Relaxed structures: Hf4C3S

One point defect at a time was put into Hf4C3S: C-on-S antisite; O interstitial. The perfect cell has 32 atoms. Its lattice was held, and the atoms relaxed.

Hf4C3S (R-3m), relaxed in r2SCAN:
{"group": "R-3m", "cell": {"a": 3.355, "c": 33.964}, "sites": [["C", "3a", 0, 0, 0], ["C", "6c", 0, 0, 0.2534], ["Hf", "6c", 0, 0, 0.1117], ["Hf", "6c", 0, 0, 0.3705], ["S", "3b", 0, 0, 0.5]]}

Hf4C3S (R-3m), relaxed in PBEsol:
{"group": "R-3m", "cell": {"a": 3.329, "c": 33.674}, "sites": [["C", "3a", 0, 0, 0], ["C", "6c", 0, 0, 0.2538], ["Hf", "6c", 0, 0, 0.112], ["Hf", "6c", 0, 0, 0.3707], ["S", "3b", 0, 0, 0.5]]}

A neutral C-on-S antisite in Hf4C3S (R-3m), 32-atom cell, relaxed in r2SCAN:
{"group": "R-3m", "cell": {"a": 6.709, "c": 33.964}, "sites": [["C", "3a", 0, 0, 0], ["C", "3b", 0, 0, 0.5], ["C", "6c", 0, 0, 0.2489], ["C", "9d", 0, 0.5, 0.5], ["C", "18h", 0.0002, 0.5001, 0.2477], ["Hf", "6c", 0, 0, 0.1287], ["Hf", "6c", 0, 0, 0.3876], ["Hf", "18h", 0.0029, 0.5015, 0.8718], ["Hf", "18h", 0.0167, 0.5084, 0.6165], ["S", "9e", 0, 0.5, 0]]}

A neutral C-on-S antisite in Hf4C3S (R-3m), 32-atom cell, relaxed in PBEsol:
{"group": "R-3m", "cell": {"a": 6.659, "c": 33.674}, "sites": [["C", "3a", 0, 0, 0], ["C", "3b", 0, 0, 0.5], ["C", "6c", 0, 0, 0.2487], ["C", "9d", 0, 0.5, 0.5], ["C", "18h", 0, 0.5, 0.7527], ["Hf", "6c", 0, 0, 0.1286], ["Hf", "6c", 0, 0, 0.3871], ["Hf", "18h", 0.0026, 0.5013, 0.872], ["Hf", "18h", 0.0161, 0.5081, 0.6168], ["S", "9e", 0, 0.5, 0]]}

A neutral O interstitial in Hf4C3S (R-3m), 32-atom cell, relaxed in r2SCAN:
{"group": "R3m", "cell": {"a": 6.709, "c": 33.964}, "sites": [["C", "3a", 0, 0, 0.0008], ["C", "3a", 0, 0, 0.2635], ["C", "3a", 0, 0, 0.7448], ["C", "9b", 0.0018, 0.5009, 0.253], ["C", "9b", 0.0035, 0.5018, 0.7462], ["C", "9b", 0.1674, 0.3348, 0.334], ["Hf", "3a", 0, 0, 0.1147], ["Hf", "3a", 0, 0, 0.371], ["Hf", "3a", 0, 0, 0.6291], ["Hf", "3a", 0, 0, 0.8882], ["Hf", "9b", 0.011, 0.5055, 0.888], ["Hf", "9b", 0.1669, 0.3338, 0.7039], ["Hf", "9b", 0.1673, 0.3346, 0.4442], ["Hf", "9b", 0.1679, 0.3358, 0.9632], ["O", "3a", 0, 0, 0.1969], ["S", "3a", 0, 0, 0.5006], ["S", "9b", 0.0315, 0.5158, 0.4948]]}

A neutral O interstitial in Hf4C3S (R-3m), 32-atom cell, relaxed in PBEsol:
{"group": "R3m", "cell": {"a": 6.659, "c": 33.674}, "sites": [["C", "3a", 0, 0, 0.0007], ["C", "3a", 0, 0, 0.2619], ["C", "3a", 0, 0, 0.7446], ["C", "9b", 0.0026, 0.5013, 0.2535], ["C", "9b", 0.0046, 0.5023, 0.7462], ["C", "9b", 0.1671, 0.3341, 0.334], ["Hf", "3a", 0, 0, 0.1162], ["Hf", "3a", 0, 0, 0.3711], ["Hf", "3a", 0, 0, 0.629], ["Hf", "3a", 0, 0, 0.8884], ["Hf", "9b", 0.0103, 0.5051, 0.8875], ["Hf", "9b", 0.1669, 0.3339, 0.4445], ["Hf", "9b", 0.1671, 0.3342, 0.7042], ["Hf", "9b", 0.1677, 0.3353, 0.963], ["O", "3a", 0, 0, 0.194], ["S", "3a", 0, 0, 0.5002], ["S", "9b", 0.0369, 0.5185, 0.4956]]}
